Relaxed structures from a DFT study of these cases:
- MoO2Cl2 adsorbed on a full inhibitor layer of hexafluoroacetylacetone (enol) (bound by Hhfac → C5HO2F6* + ½ H2; 2.6 per nm²) on bare Mo(110)
- the reaction MoO2Cl2 → MoOCl2* + O* at a full inhibitor layer of hexafluoroacetylacetone (enol) (bound by Hhfac → C5HO2F6* + ½ H2; 2.6 per nm²) on bare Mo(110)
- the reaction MoO2Cl2 → MoO2Cl2* (between the inhibitors) at a full inhibitor layer of hexafluoroacetylacetone (enol) (bound by Hhfac → C5HO2F6* + ½ H2; 2.6 per nm²) on bare Mo(110)
- the reaction MoO2Cl2 → MoO2Cl* + Cl* at a full inhibitor layer of hexafluoroacetylacetone (enol) (bound by Hhfac → C5HO2F6* + ½ H2; 2.6 per nm²) on bare Mo(110)
- the reaction [C5HF6O2]* + MoO2Cl2 → Cl* + [C5HF6O2]MoO2Cl* at a full inhibitor layer of hexafluoroacetylacetone (enol) (bound by Hhfac → C5HO2F6* + ½ H2; 2.6 per nm²) on bare Mo(110)
- MoO2Cl2 adsorbed on a full inhibitor layer of hexafluoroacetylacetone (enol) (bound by Hhfac → C5HO2F6* + ½ H2; 2.6 per nm²), less one molecule per cell, on bare Mo(110)
- the reaction MoO2Cl2 → MoO2Cl* + Cl* at a full inhibitor layer of hexafluoroacetylacetone (enol) (bound by Hhfac → C5HO2F6* + ½ H2; 2.6 per nm²), less one molecule per cell, on bare Mo(110)

They can include metastable forms and reference structures, such as a clean host or a free molecule. Learned potentials proposed many of the starting structures, and made any amorphous part.

A slab (C20Cl2F24H4Mo89O10), relaxed in r2SCAN+rVV10 with the first 44 atoms held:
149
Lattice="12.9631 0 0 -6.1003 11.8623 0 0 0 27.5" pbc="T T F"
Mo 6.482 0 6
Mo 9.15 0.539 6
Mo 11.819 1.078 6
Mo 1.525 1.618 6
Mo 4.194 2.157 6
Mo 6.863 2.696 6
Mo 9.532 3.235 6
Mo -0.762 3.774 6
Mo 1.906 4.314 6
Mo 4.575 4.853 6
Mo 7.244 5.392 6
Mo -3.05 5.931 6
Mo -0.381 6.47 6
Mo 2.288 7.01 6
Mo 4.957 7.549 6
Mo 7.625 8.088 6
Mo -2.669 8.627 6
Mo 0 9.166 6
Mo 2.669 9.706 6
Mo 5.338 10.245 6
Mo -4.957 10.784 6
Mo -2.288 11.323 6
Mo 0 0 8.223
Mo 2.669 0.539 8.223
Mo 5.338 1.078 8.223
Mo 8.007 1.618 8.223
Mo 10.676 2.157 8.223
Mo 0.381 2.696 8.223
Mo 3.05 3.235 8.223
Mo 5.719 3.774 8.223
Mo 8.388 4.314 8.223
Mo -1.906 4.853 8.223
Mo 0.763 5.392 8.223
Mo 3.431 5.931 8.223
Mo 6.1 6.47 8.223
Mo 8.769 7.01 8.223
Mo -1.525 7.549 8.223
Mo 1.144 8.088 8.223
Mo 3.813 8.627 8.223
Mo 6.482 9.166 8.223
Mo -3.813 9.706 8.223
Mo -1.144 10.245 8.223
Mo 1.525 10.784 8.223
Mo 4.194 11.323 8.223
Mo 9.154 0.532 10.4
Mo 1.509 1.611 10.45
Mo 1.918 4.3 10.447
Mo 9.893 5.933 10.442
Mo 2.299 7.026 10.449
Mo -2.681 8.625 10.403
Mo -0.019 9.169 10.436
Mo 2.649 9.722 10.419
Mo 0.395 11.852 10.416
Mo 11.801 1.058 10.466
Mo 4.173 2.129 10.463
Mo 6.853 2.703 10.496
Mo 9.554 3.215 10.455
Mo -0.759 3.78 10.503
Mo 4.571 4.88 10.455
Mo 7.245 5.364 10.479
Mo -0.375 6.462 10.507
Mo 4.99 7.566 10.482
Mo 7.63 8.078 10.454
Mo 5.334 10.228 10.502
Mo -4.955 10.791 10.477
Mo -2.277 11.325 10.47
Mo 8.812 7.071 12.521
Mo -1.098 10.27 12.53
Mo 1.512 10.764 12.507
Mo 0.02 0.01 12.597
Mo 7.986 1.62 12.615
Mo 10.654 2.111 12.588
Mo 0.228 2.684 12.627
Mo 3.059 3.215 12.55
Mo 5.616 3.783 12.592
Mo 0.915 5.394 12.64
Mo 3.437 5.91 12.595
Mo -1.482 7.522 12.626
Mo 3.722 8.611 12.625
Mo -3.777 9.695 12.618
Mo 2.626 0.56 12.727
Mo 5.416 1.041 12.695
Mo 6.122 6.5 12.695
Mo 1.169 8.055 12.708
Mo 6.616 9.121 12.723
Mo 4.147 11.274 12.702
Mo 8.492 4.27 12.799
Mo -2.044 4.867 12.775
O 0.066 4.241 14.131
O 6.604 4.859 14.057
O 6.47 10.622 14.238
O 2.685 1.987 14.328
O 5.367 2.408 14.267
O 1.015 6.775 14.322
O 5.983 7.952 14.346
O -3.655 11.001 14.355
C 6.613 1.868 14.543
C 7.773 2.81 14.62
C -1.34 6.197 14.624
C -0.276 7.231 14.563
C 4.651 8.289 14.607
C -1.099 4.743 14.722
C 4.262 9.692 14.712
C 5.145 10.857 14.651
C 7.647 4.269 14.785
F 3.936 6.059 14.989
H -2.181 6.491 15.248
H 8.57 2.427 15.253
H 3.371 9.848 15.316
F 0.69 9.167 15.521
F 5.38 0.139 15.586
C 2.605 1.811 15.615
C 4.072 7.326 15.603
C -3.807 11.218 15.62
C 6.484 0.912 15.713
C -0.257 8.219 15.71
F 7.54 0.088 15.81
F -4.095 8.879 15.777
F -1.434 8.851 15.829
F 12.194 0.782 15.863
F 10.689 3.009 15.861
F 2.281 4.135 15.853
C 5.114 11.725 15.888
F 10.034 0.499 16.003
C -1.409 4.034 16.024
F 2.874 7.651 16.048
C 7.778 4.919 16.136
F 8.31 6.158 16.053
C 2.382 0.598 16.239
C 2.807 3.063 16.457
C -4.104 10.008 16.495
F 4.113 3.312 16.647
F -0.3 3.507 16.565
F 4.869 7.115 16.644
F 6.568 5.052 16.705
F 6.373 1.563 16.881
F -1.938 4.867 16.927
F 0.011 7.631 16.887
F 8.529 4.194 16.966
F 5.267 11.024 17.027
F 7.655 10.118 17.071
H 2.278 0.612 17.315
F -3.208 9.897 17.485
O 2.658 9.897 17.636
F 2.242 2.935 17.662
O 0.141 10.668 18.222
Mo 1.707 10.608 18.821
Cl 8.567 0.82 19.225
Cl 1.749 9.338 20.674

A slab (C20Cl2F24H4Mo89O10), relaxed in r2SCAN+rVV10 with the first 44 atoms held:
149
Lattice="12.9631 0 0 -6.1003 11.8623 0 0 0 27.5" pbc="T T F"
Mo 6.482 0 6
Mo 9.15 0.539 6
Mo 11.819 1.078 6
Mo 1.525 1.618 6
Mo 4.194 2.157 6
Mo 6.863 2.696 6
Mo 9.532 3.235 6
Mo -0.762 3.774 6
Mo 1.906 4.314 6
Mo 4.575 4.853 6
Mo 7.244 5.392 6
Mo -3.05 5.931 6
Mo -0.381 6.47 6
Mo 2.288 7.01 6
Mo 4.957 7.549 6
Mo 7.625 8.088 6
Mo -2.669 8.627 6
Mo 0 9.166 6
Mo 2.669 9.706 6
Mo 5.338 10.245 6
Mo -4.957 10.784 6
Mo -2.288 11.323 6
Mo 0 0 8.223
Mo 2.669 0.539 8.223
Mo 5.338 1.078 8.223
Mo 8.007 1.618 8.223
Mo 10.676 2.157 8.223
Mo 0.381 2.696 8.223
Mo 3.05 3.235 8.223
Mo 5.719 3.774 8.223
Mo 8.388 4.314 8.223
Mo -1.906 4.853 8.223
Mo 0.763 5.392 8.223
Mo 3.431 5.931 8.223
Mo 6.1 6.47 8.223
Mo 8.769 7.01 8.223
Mo -1.525 7.549 8.223
Mo 1.144 8.088 8.223
Mo 3.813 8.627 8.223
Mo 6.482 9.166 8.223
Mo -3.813 9.706 8.223
Mo -1.144 10.245 8.223
Mo 1.525 10.784 8.223
Mo 4.194 11.323 8.223
Mo 9.153 0.533 10.4
Mo 1.508 1.611 10.449
Mo 1.918 4.299 10.447
Mo 9.893 5.933 10.442
Mo 2.299 7.025 10.449
Mo -2.681 8.625 10.403
Mo -0.018 9.168 10.437
Mo 2.649 9.722 10.416
Mo 0.394 11.852 10.415
Mo 11.8 1.058 10.466
Mo 4.173 2.129 10.463
Mo 6.853 2.704 10.496
Mo 9.554 3.215 10.455
Mo -0.759 3.78 10.503
Mo 4.571 4.879 10.455
Mo 7.245 5.364 10.479
Mo -0.376 6.461 10.507
Mo 4.99 7.566 10.483
Mo 7.63 8.078 10.454
Mo 5.334 10.228 10.503
Mo -4.956 10.791 10.478
Mo -2.278 11.324 10.471
Mo 8.812 7.07 12.522
Mo -1.098 10.269 12.532
Mo 1.51 10.764 12.507
Mo 0.018 0.012 12.598
Mo 7.986 1.619 12.614
Mo 10.654 2.111 12.586
Mo 0.229 2.684 12.627
Mo 3.058 3.216 12.55
Mo 5.616 3.782 12.593
Mo 0.915 5.397 12.642
Mo 3.437 5.908 12.595
Mo -1.484 7.524 12.627
Mo 3.72 8.61 12.626
Mo -3.777 9.696 12.617
Mo 2.625 0.56 12.727
Mo 5.415 1.041 12.694
Mo 6.125 6.498 12.694
Mo 1.174 8.056 12.705
Mo 6.617 9.119 12.723
Mo 4.146 11.271 12.7
Mo 8.492 4.271 12.798
Mo -2.043 4.866 12.775
O 0.066 4.242 14.13
O 6.601 4.857 14.059
O 6.47 10.62 14.235
O 2.689 1.987 14.329
O 5.368 2.407 14.267
O 1.006 6.781 14.32
O 5.982 7.95 14.346
O -3.655 11.001 14.355
C 6.614 1.867 14.543
C 7.774 2.809 14.619
C -1.345 6.195 14.626
C -0.287 7.233 14.564
C 4.65 8.287 14.605
C 5.144 10.854 14.648
C -1.101 4.742 14.722
C 4.261 9.69 14.709
C 7.647 4.267 14.785
F 3.933 6.057 14.984
H -2.187 6.487 15.249
H 8.571 2.426 15.252
H 3.372 9.847 15.315
F 0.679 9.167 15.526
F 5.38 0.14 15.59
C 2.602 1.811 15.616
C 4.07 7.324 15.6
C -3.814 11.218 15.62
C 6.484 0.912 15.715
C -0.268 8.219 15.711
F 7.539 0.087 15.812
F -4.108 8.88 15.774
F -1.444 8.852 15.831
F 12.193 0.781 15.857
F 10.689 3.008 15.864
F 2.282 4.134 15.855
C 5.11 11.726 15.881
F 10.031 0.505 15.986
C -1.408 4.032 16.025
F 2.871 7.649 16.045
C 7.779 4.918 16.136
F 8.309 6.157 16.053
C 2.373 0.599 16.238
C 2.806 3.061 16.458
C -4.117 10.008 16.493
F 4.113 3.309 16.647
F -0.298 3.504 16.563
F 4.866 7.111 16.641
F 6.569 5.05 16.706
F 6.376 1.565 16.882
F -1.934 4.865 16.93
F -0.001 7.63 16.888
F 8.53 4.193 16.965
F 5.254 11.031 17.024
F 7.642 10.121 17.066
H 2.262 0.612 17.314
F -3.223 9.895 17.485
O 2.657 9.891 17.633
F 2.242 2.934 17.664
O 0.15 10.681 18.235
Mo 1.722 10.618 18.82
Cl 8.596 0.83 19.197
Cl 1.776 9.366 20.684

A slab (C20Cl2F24H4Mo89O10), relaxed in r2SCAN+rVV10 with the first 44 atoms held:
149
Lattice="12.9631 0 0 -6.1003 11.8623 0 0 0 27.5" pbc="T T F"
Mo 6.482 0 6
Mo 9.15 0.539 6
Mo 11.819 1.078 6
Mo 1.525 1.618 6
Mo 4.194 2.157 6
Mo 6.863 2.696 6
Mo 9.532 3.235 6
Mo -0.762 3.774 6
Mo 1.906 4.314 6
Mo 4.575 4.853 6
Mo 7.244 5.392 6
Mo -3.05 5.931 6
Mo -0.381 6.47 6
Mo 2.288 7.01 6
Mo 4.957 7.549 6
Mo 7.625 8.088 6
Mo -2.669 8.627 6
Mo 0 9.166 6
Mo 2.669 9.706 6
Mo 5.338 10.245 6
Mo -4.957 10.784 6
Mo -2.288 11.323 6
Mo 0 0 8.223
Mo 2.669 0.539 8.223
Mo 5.338 1.078 8.223
Mo 8.007 1.618 8.223
Mo 10.676 2.157 8.223
Mo 0.381 2.696 8.223
Mo 3.05 3.235 8.223
Mo 5.719 3.774 8.223
Mo 8.388 4.314 8.223
Mo -1.906 4.853 8.223
Mo 0.763 5.392 8.223
Mo 3.431 5.931 8.223
Mo 6.1 6.47 8.223
Mo 8.769 7.01 8.223
Mo -1.525 7.549 8.223
Mo 1.144 8.088 8.223
Mo 3.813 8.627 8.223
Mo 6.482 9.166 8.223
Mo -3.813 9.706 8.223
Mo -1.144 10.245 8.223
Mo 1.525 10.784 8.223
Mo 4.194 11.323 8.223
Mo 11.784 1.077 10.448
Mo 4.176 2.164 10.441
Mo 9.558 3.216 10.431
Mo 1.914 4.31 10.441
Mo 4.582 4.875 10.417
Mo -3.046 5.95 10.421
Mo 2.325 7.026 10.406
Mo -2.692 8.625 10.412
Mo 2.638 9.734 10.44
Mo -2.334 11.341 10.419
Mo 6.474 0.022 10.497
Mo 9.107 0.523 10.464
Mo 1.487 1.61 10.49
Mo 6.866 2.703 10.513
Mo -0.756 3.78 10.491
Mo 7.246 5.384 10.491
Mo -0.372 6.45 10.454
Mo 4.98 7.576 10.46
Mo 7.632 8.083 10.453
Mo 0.01 9.166 10.456
Mo 5.326 10.251 10.506
Mo -4.978 10.811 10.475
Mo 0.924 5.403 12.533
Mo -1.186 10.208 12.506
Mo 5.297 1.015 12.627
Mo 10.674 2.141 12.56
Mo 0.27 2.687 12.63
Mo 3.136 3.245 12.557
Mo 8.573 4.343 12.63
Mo 3.452 5.901 12.559
Mo 8.798 6.989 12.565
Mo 3.768 8.583 12.612
Mo 12.907 0.01 12.676
Mo 2.672 0.559 12.743
Mo 5.62 3.767 12.7
Mo 6.081 6.443 12.677
Mo -1.503 7.492 12.666
Mo 1.226 8.026 12.659
Mo 6.67 9.098 12.658
Mo -3.802 9.691 12.669
Mo 4.167 11.271 12.677
Mo 8.099 1.689 12.787
Mo -1.919 4.921 12.8
Mo 1.498 10.716 12.883
O -2.215 8.993 13.902
O -0.332 11.383 13.892
O 6.02 2.302 14.102
O 0.3 4.3 14.133
O 6.313 4.962 14.247
O 2.805 2.038 14.324
O 6.176 7.88 14.277
O 6.804 10.557 14.277
C 4.539 9.68 14.495
C 5.475 10.815 14.535
O -3.695 11.173 14.467
C 7.64 4.719 14.576
C 4.867 8.251 14.557
C 8.109 3.339 14.661
C -0.912 4.684 14.731
C -1.204 6.151 14.726
O 0.935 7.559 14.685
Mo -0.267 9.246 14.672
C 7.257 2.148 14.776
F 8.573 6.889 14.953
H 3.677 9.871 15.121
H 8.996 3.244 15.271
H -2.128 6.298 15.284
C -0.249 7.196 15.305
Cl 1.723 10.458 15.365
F 4.296 6.186 15.547
F 10.186 0.511 15.566
C 2.746 1.941 15.617
C 8.118 5.711 15.596
F 10.916 2.823 15.688
F 2.463 4.275 15.728
C -3.784 11.395 15.728
C 4.361 7.518 15.782
C 5.226 11.678 15.758
F 12.332 0.67 15.967
C -1.153 3.811 15.956
F -3.957 9.055 16.132
C 7.03 1.769 16.231
F 3.149 7.916 16.153
C 2.499 0.783 16.319
F -0.023 3.191 16.336
F 9.155 5.286 16.302
F 5.983 0.962 16.387
C 3.03 3.242 16.356
F 4.351 3.462 16.377
F 7.175 6.108 16.425
Cl -1.209 10.084 16.637
C -4.244 10.244 16.649
F 8.107 1.214 16.788
C 0.019 6.998 16.798
F 5.183 7.702 16.824
F 7.389 10.287 16.822
F 5.031 10.978 16.884
F 6.776 2.89 16.959
F -1.625 4.461 17.012
F 0.655 5.824 17.021
F 0.804 7.951 17.306
H 2.445 0.848 17.395
F -1.124 6.984 17.491
F 2.589 3.206 17.612
F -3.72 10.356 17.87

A slab (C20Cl2F24H4Mo89O10), relaxed in r2SCAN+rVV10 with the first 44 atoms held:
149
Lattice="12.9631 0 0 -6.1003 11.8623 0 0 0 27.5" pbc="T T F"
Mo 6.482 0 6
Mo 9.15 0.539 6
Mo 11.819 1.078 6
Mo 1.525 1.618 6
Mo 4.194 2.157 6
Mo 6.863 2.696 6
Mo 9.532 3.235 6
Mo -0.762 3.774 6
Mo 1.906 4.314 6
Mo 4.575 4.853 6
Mo 7.244 5.392 6
Mo -3.05 5.931 6
Mo -0.381 6.47 6
Mo 2.288 7.01 6
Mo 4.957 7.549 6
Mo 7.625 8.088 6
Mo -2.669 8.627 6
Mo 0 9.166 6
Mo 2.669 9.706 6
Mo 5.338 10.245 6
Mo -4.957 10.784 6
Mo -2.288 11.323 6
Mo 0 0 8.223
Mo 2.669 0.539 8.223
Mo 5.338 1.078 8.223
Mo 8.007 1.618 8.223
Mo 10.676 2.157 8.223
Mo 0.381 2.696 8.223
Mo 3.05 3.235 8.223
Mo 5.719 3.774 8.223
Mo 8.388 4.314 8.223
Mo -1.906 4.853 8.223
Mo 0.763 5.392 8.223
Mo 3.431 5.931 8.223
Mo 6.1 6.47 8.223
Mo 8.769 7.01 8.223
Mo -1.525 7.549 8.223
Mo 1.144 8.088 8.223
Mo 3.813 8.627 8.223
Mo 6.482 9.166 8.223
Mo -3.813 9.706 8.223
Mo -1.144 10.245 8.223
Mo 1.525 10.784 8.223
Mo 4.194 11.323 8.223
Mo 9.163 0.539 10.422
Mo 1.52 1.607 10.441
Mo 9.556 3.194 10.412
Mo 1.919 4.287 10.435
Mo 4.572 4.874 10.436
Mo 7.238 5.37 10.439
Mo 9.876 5.948 10.411
Mo 2.281 6.982 10.414
Mo 2.634 9.726 10.439
Mo 11.793 1.052 10.46
Mo 4.196 2.129 10.482
Mo 6.868 2.701 10.487
Mo -0.762 3.762 10.478
Mo -0.357 6.437 10.489
Mo 4.965 7.558 10.471
Mo 7.632 8.1 10.465
Mo -2.668 8.627 10.452
Mo -0.011 9.134 10.459
Mo 5.353 10.239 10.486
Mo -4.96 10.813 10.489
Mo -2.289 11.34 10.488
Mo 0.404 11.851 10.468
Mo 0.068 0.026 12.646
Mo 10.665 2.095 12.634
Mo 0.285 2.656 12.58
Mo 3.059 3.258 12.558
Mo 5.562 3.829 12.645
Mo 8.464 4.35 12.646
Mo -2.056 4.809 12.649
Mo 3.347 5.886 12.595
Mo 8.709 6.998 12.605
Mo -1.657 7.501 12.633
Mo 3.618 8.553 12.569
Mo -1.115 10.26 12.639
Mo 1.526 10.807 12.576
Mo 7.992 1.686 12.654
Mo 0.865 5.444 12.706
Mo 6.149 6.525 12.662
Mo 1.134 8.081 12.741
Mo 6.481 9.123 12.677
Mo -3.779 9.655 12.732
Mo 4.131 11.305 12.727
Mo 2.628 0.556 12.764
Mo 5.462 1.154 12.762
O 0.405 9.561 13.938
O -3.171 8.068 14.049
O 5.906 10.652 14.023
O 0.147 4.113 14.123
O 6.137 5.048 14.205
O 5.715 7.989 14.243
O -4.472 11.212 14.236
O 2.435 2.121 14.267
O 5.468 2.522 14.347
O 0.574 6.822 14.322
C 7.784 3.246 14.528
C 6.772 2.155 14.63
C -1.147 4.365 14.596
C 7.43 4.695 14.598
C -1.58 5.762 14.646
C 4.396 8.228 14.594
Cl -1.714 11.752 14.569
C 3.881 9.577 14.66
C 4.688 10.798 14.734
Mo -1.538 8.993 14.83
F 3.719 5.979 14.902
F 10.78 2.234 15
C -0.651 6.896 15.075
H 8.648 3.053 15.153
H -2.531 5.847 15.164
H 2.946 9.657 15.212
C 2.318 1.951 15.574
C -1.484 3.315 15.624
C 3.91 7.212 15.569
C -4.423 11.412 15.568
F 7.312 0.065 15.67
F 7.581 6.736 15.776
C 6.914 1.326 15.93
F 2.133 4.269 15.909
C 7.668 5.402 15.918
F 7.396 9.378 15.893
F -0.397 2.754 16.138
F 2.75 7.52 16.108
C 4.848 11.323 16.14
C 1.963 0.754 16.174
F 12.009 0.269 16.258
C 2.646 3.151 16.432
F -3.467 9.381 16.399
C -4.623 10.178 16.385
F 9.861 0.118 16.547
F 3.972 3.352 16.543
F 8.86 5.143 16.455
F 4.782 6.943 16.529
F 5.772 1.272 16.615
F 10.694 3.683 16.609
C -0.383 6.623 16.581
F 7.835 1.852 16.757
F 6.739 5.027 16.813
F -0.067 5.329 16.823
Cl -0.546 9.807 16.758
F 5.039 10.312 17.02
F 0.588 7.326 17.137
H 1.924 0.761 17.254
F -1.533 6.86 17.252
F 2.158 3.006 17.672
F -4.883 10.436 17.657

A slab (C20Cl2F24H4Mo89O10, net moment 0.3 μB), relaxed in r2SCAN+rVV10 with the first 44 atoms held:
149
Lattice="12.9631 0 0 -6.1003 11.8623 0 0 0 27.5" pbc="T T F"
Mo 6.482 0 6
Mo 9.15 0.539 6
Mo 11.819 1.078 6
Mo 1.525 1.618 6
Mo 4.194 2.157 6
Mo 6.863 2.696 6
Mo 9.532 3.235 6
Mo -0.762 3.774 6
Mo 1.906 4.314 6
Mo 4.575 4.853 6
Mo 7.244 5.392 6
Mo -3.05 5.931 6
Mo -0.381 6.47 6
Mo 2.288 7.01 6
Mo 4.957 7.549 6
Mo 7.625 8.088 6
Mo -2.669 8.627 6
Mo 0 9.166 6
Mo 2.669 9.706 6
Mo 5.338 10.245 6
Mo -4.957 10.784 6
Mo -2.288 11.323 6
Mo 0 0 8.223
Mo 2.669 0.539 8.223
Mo 5.338 1.078 8.223
Mo 8.007 1.618 8.223
Mo 10.676 2.157 8.223
Mo 0.381 2.696 8.223
Mo 3.05 3.235 8.223
Mo 5.719 3.774 8.223
Mo 8.388 4.314 8.223
Mo -1.906 4.853 8.223
Mo 0.763 5.392 8.223
Mo 3.431 5.931 8.223
Mo 6.1 6.47 8.223
Mo 8.769 7.01 8.223
Mo -1.525 7.549 8.223
Mo 1.144 8.088 8.223
Mo 3.813 8.627 8.223
Mo 6.482 9.166 8.223
Mo -3.813 9.706 8.223
Mo -1.144 10.245 8.223
Mo 1.525 10.784 8.223
Mo 4.194 11.323 8.223
Mo 9.162 0.541 10.425
Mo 1.518 1.608 10.444
Mo 9.557 3.196 10.411
Mo 1.922 4.285 10.439
Mo 4.572 4.876 10.434
Mo 7.239 5.372 10.446
Mo 9.878 5.949 10.413
Mo 2.28 6.982 10.419
Mo -2.672 8.628 10.448
Mo 2.629 9.727 10.439
Mo 11.795 1.051 10.46
Mo 4.197 2.127 10.481
Mo 6.867 2.701 10.488
Mo -0.761 3.762 10.479
Mo -0.355 6.438 10.487
Mo 4.962 7.558 10.473
Mo 7.63 8.095 10.459
Mo -0.01 9.13 10.457
Mo 5.348 10.238 10.479
Mo -4.958 10.813 10.482
Mo -2.289 11.339 10.476
Mo 0.399 11.847 10.471
Mo 0.071 0.021 12.637
Mo 7.996 1.688 12.649
Mo 10.666 2.102 12.634
Mo 0.279 2.649 12.583
Mo 3.069 3.249 12.552
Mo 5.557 3.826 12.648
Mo 8.468 4.358 12.643
Mo 3.349 5.887 12.597
Mo 8.715 7.015 12.614
Mo -1.658 7.509 12.637
Mo 3.615 8.559 12.568
Mo -1.13 10.265 12.629
Mo 1.52 10.805 12.577
Mo -2.047 4.818 12.653
Mo 0.866 5.442 12.707
Mo 6.147 6.525 12.658
Mo 6.488 9.129 12.677
Mo -3.83 9.653 12.705
Mo 4.135 11.307 12.726
Mo 2.661 0.521 12.763
Mo 5.461 1.156 12.769
Mo 1.13 8.071 12.751
O 0.412 9.581 13.943
O -3.131 8.137 14.039
O 5.916 10.652 14.022
O 0.163 4.098 14.125
O 6.137 5.049 14.204
O 5.725 7.995 14.238
O -4.452 11.209 14.245
O 2.418 2.107 14.251
O 5.47 2.521 14.354
O 0.643 6.794 14.353
C 7.787 3.246 14.52
C 6.776 2.154 14.628
C -1.134 4.353 14.591
C 7.432 4.694 14.59
C 4.405 8.235 14.587
Cl -1.675 11.718 14.583
C -1.54 5.76 14.652
C 3.888 9.585 14.654
C 4.697 10.803 14.732
F 3.718 5.992 14.903
Mo -1.421 8.936 14.9
F 10.777 2.226 14.993
H 8.653 3.054 15.142
C -0.579 6.859 15.103
H -2.488 5.86 15.174
H 2.955 9.663 15.209
C 2.32 1.947 15.569
C -1.478 3.303 15.618
C 3.926 7.224 15.569
C -4.401 11.409 15.58
F 7.331 0.066 15.667
F 7.609 6.74 15.752
C 6.928 1.325 15.928
F 2.161 4.271 15.876
C 7.685 5.405 15.903
F 7.464 9.352 15.892
F -0.395 2.731 16.126
F 2.777 7.541 16.124
C 4.868 11.315 16.141
C 1.983 0.754 16.182
F 12.029 0.262 16.257
C 2.652 3.152 16.418
F 8.881 5.142 16.431
F -3.407 9.416 16.445
C -4.584 10.174 16.401
F 3.978 3.336 16.549
F 4.81 6.948 16.516
F 9.883 0.102 16.565
F 5.789 1.266 16.618
F 10.704 3.671 16.605
C -0.329 6.558 16.608
F 7.85 1.856 16.75
F 6.763 5.046 16.809
F -0.056 5.253 16.844
Cl -0.429 9.751 16.829
F 5.072 10.294 17.007
F 0.652 7.227 17.186
H 1.954 0.766 17.262
F -1.484 6.822 17.267
F 2.143 3.026 17.651
F -4.878 10.435 17.665

A slab (C20Cl2F24H4Mo89O10), relaxed in r2SCAN+rVV10 with the first 44 atoms held:
149
Lattice="12.9631 0 0 -6.1003 11.8623 0 0 0 27.5" pbc="T T F"
Mo 6.482 0 6
Mo 9.15 0.539 6
Mo 11.819 1.078 6
Mo 1.525 1.618 6
Mo 4.194 2.157 6
Mo 6.863 2.696 6
Mo 9.532 3.235 6
Mo -0.762 3.774 6
Mo 1.906 4.314 6
Mo 4.575 4.853 6
Mo 7.244 5.392 6
Mo -3.05 5.931 6
Mo -0.381 6.47 6
Mo 2.288 7.01 6
Mo 4.957 7.549 6
Mo 7.625 8.088 6
Mo -2.669 8.627 6
Mo 0 9.166 6
Mo 2.669 9.706 6
Mo 5.338 10.245 6
Mo -4.957 10.784 6
Mo -2.288 11.323 6
Mo 0 0 8.223
Mo 2.669 0.539 8.223
Mo 5.338 1.078 8.223
Mo 8.007 1.618 8.223
Mo 10.676 2.157 8.223
Mo 0.381 2.696 8.223
Mo 3.05 3.235 8.223
Mo 5.719 3.774 8.223
Mo 8.388 4.314 8.223
Mo -1.906 4.853 8.223
Mo 0.763 5.392 8.223
Mo 3.431 5.931 8.223
Mo 6.1 6.47 8.223
Mo 8.769 7.01 8.223
Mo -1.525 7.549 8.223
Mo 1.144 8.088 8.223
Mo 3.813 8.627 8.223
Mo 6.482 9.166 8.223
Mo -3.813 9.706 8.223
Mo -1.144 10.245 8.223
Mo 1.525 10.784 8.223
Mo 4.194 11.323 8.223
Mo 9.116 0.523 10.448
Mo 4.174 2.171 10.439
Mo 9.563 3.207 10.437
Mo 1.911 4.324 10.445
Mo 4.583 4.881 10.425
Mo -3.058 5.95 10.442
Mo 2.318 7.035 10.41
Mo -2.679 8.618 10.421
Mo 0.015 9.168 10.444
Mo 2.648 9.73 10.444
Mo -2.332 11.352 10.413
Mo 6.483 0.025 10.491
Mo 11.795 1.063 10.459
Mo 1.499 1.633 10.469
Mo 6.869 2.702 10.524
Mo -0.757 3.788 10.492
Mo 7.245 5.35 10.472
Mo -0.371 6.465 10.47
Mo 4.984 7.556 10.464
Mo 7.635 8.094 10.453
Mo 5.331 10.244 10.494
Mo -4.956 10.816 10.46
Mo -1.16 10.237 12.499
Mo 0.027 0.021 12.595
Mo 5.287 1.043 12.612
Mo 10.674 2.128 12.574
Mo 0.278 2.712 12.622
Mo 3.13 3.238 12.558
Mo 0.918 5.414 12.552
Mo 3.428 5.904 12.582
Mo 8.768 7.01 12.587
Mo 1.187 8.028 12.648
Mo 3.771 8.599 12.592
Mo 6.604 9.126 12.62
Mo 2.645 0.538 12.745
Mo 5.607 3.781 12.697
Mo 8.582 4.349 12.679
Mo 6.147 6.445 12.655
Mo -1.503 7.554 12.716
Mo -3.711 9.695 12.694
Mo 4.154 11.274 12.696
Mo 8.119 1.688 12.789
Mo -1.936 4.887 12.785
Mo 1.521 10.741 12.837
O -3.136 8.108 13.84
O -0.313 11.415 13.864
O 5.901 2.303 14.132
O 0.365 4.297 14.165
O 6.136 7.888 14.248
O 6.635 10.603 14.215
O 2.855 2.01 14.329
O 6.287 4.963 14.263
O -3.772 11.113 14.465
C 8.033 3.26 14.647
C 7.602 4.666 14.622
C 4.827 8.215 14.558
C 5.305 10.776 14.574
C -0.873 4.657 14.717
C -1.198 6.112 14.705
O 0.92 7.549 14.678
Mo -0.271 9.247 14.709
C 4.474 9.596 14.668
C 7.149 2.094 14.752
F 3.8 6.079 14.915
H -2.143 6.248 15.234
H 8.913 3.137 15.265
C -0.275 7.187 15.285
H 3.606 9.74 15.287
Cl 1.681 10.449 15.339
F 10.068 0.612 15.459
F 8.146 6.792 15.48
C 2.75 1.906 15.62
C 4.224 7.267 15.561
F 10.847 2.893 15.74
C -3.93 11.378 15.714
C 5.077 11.739 15.719
C 8.026 5.493 15.81
F 12.212 0.705 15.865
C -1.139 3.806 15.96
F 2.327 4.198 15.971
F -4.258 9.067 16.13
C 6.933 1.675 16.204
F 4.358 3.526 16.159
F 3.155 7.739 16.174
C 2.388 0.765 16.296
F 5.893 0.847 16.341
F -0.044 3.107 16.301
F 9.217 5.103 16.286
C 3.084 3.18 16.383
F 5.095 6.861 16.469
Cl -1.512 10.002 16.458
C -4.465 10.269 16.64
F 8.013 1.116 16.752
F 7.156 5.415 16.817
C -0.013 7.032 16.786
F 7.176 10.398 16.834
F 4.832 11.159 16.904
F 6.663 2.763 16.962
F -1.511 4.495 17.032
F 0.68 5.908 17.056
F 0.728 8.05 17.261
H 2.286 0.834 17.369
F -1.153 7.002 17.477
F 2.911 3.028 17.696
F -3.917 10.35 17.86
